Trigonal WNbCSn from first principles

This crystal was modelled from VNbCSn (P-3m1; itself a constructed crystal) by replacing V by W.

How was it computed?
r2SCAN: meta-GGA DFT (our DFT code), gave the structure
PBEsol: plane-wave DFT (our DFT code), relaxed for itself

Computing times, on virtual CPUs of a shared AMD EPYC server
Method | k-points | One run
r2SCAN (our DFT code) | 14×14×3 | 64 s on 1 CPU
PBEsol (our DFT code) | 14×14×3 | 36 s on 1 CPU
OFR2 (VASP) | 14×14×3 | not given
r2SCAN+SOC (our DFT code) | 14×14×3 | 2 min on 1 CPU
HSE06 (our DFT code) | 11×11×3 | 34 s on 6 CPUs
PBEsol+DMFT (w2dynamics) | 14×14×4 | not given
One run is the wall time to compute the 8-atom cell from scratch, at fixed geometry with those k-points, plus any analysis of its bands, orbitals and charges, which differs between methods. DMFT's k-points and times are for primitive cells, which can have fewer atoms, and one run covers its bands and all the iterations of its loop.

The formation energy's elemental references include diamond-cubic C. The resistivity is only the part that phonons cause in a perfect, ordered crystal, by the Boltzmann equation with harmonic phonons and no thermal expansion. In tests, half of 74 compounds measured 1.1 to 2 times r2SCAN's value, or 1.2 to 2.1 times PBEsol's, in part from their defects. A quarter measured more, carbides often several times as much, and a few about a third less than was computed. Spin-orbit coupling is left out, and can matter with W: in tests with Ta, W, Re, Ir and Pt, leaving it out put the resistivity 4 to 36% low. The mean over directions is the inverse of the mean conductivity, and is near a polycrystal's value.

Where are the atoms?
The crystal is trigonal (P-3m1). Its primitive cell in POSCAR format:
WNbCSn
1.0
3.2249 0 0
-1.6125 2.7929 0
0 0 13.5937
C W Nb Sn
2 2 2 2
Direct
0 0 0
0 0 0.5
0.3333 0.6667 0.4213
0.6667 0.3333 0.5787
0.3333 0.6667 0.0853
0.6667 0.3333 0.9147
0.3333 0.6667 0.742
0.6667 0.3333 0.258

What does the calculation predict?
Property | r2SCAN | PBEsol
Formation energy (eV/atom) | −0.102 | −0.170
Volume per atom (Å³) | 15.30 | 15.02
Resistivity from phonons at 300 K (mean over directions), in μΩ cm | 42.3 | 32.1
Bulk modulus (GPa) | n/a | 195

It has no band gap in r2SCAN, and the states at the Fermi level are mainly W d and Nb d. It has none in HSE06 either. Dynamical mean-field theory (PBEsol+DMFT in w2dynamics; U = 3 eV and J = 0.48 eV on Nb d) describes the paramagnet at 600 K. Such results depend on U and J. The paramagnet is a Fermi liquid. It has a mass enhancement of 1.0 and no large unscreened d moment.

What is known of its stability?
At 0 K, r2SCAN finds no imaginary vibration in a supercell of 400 atoms.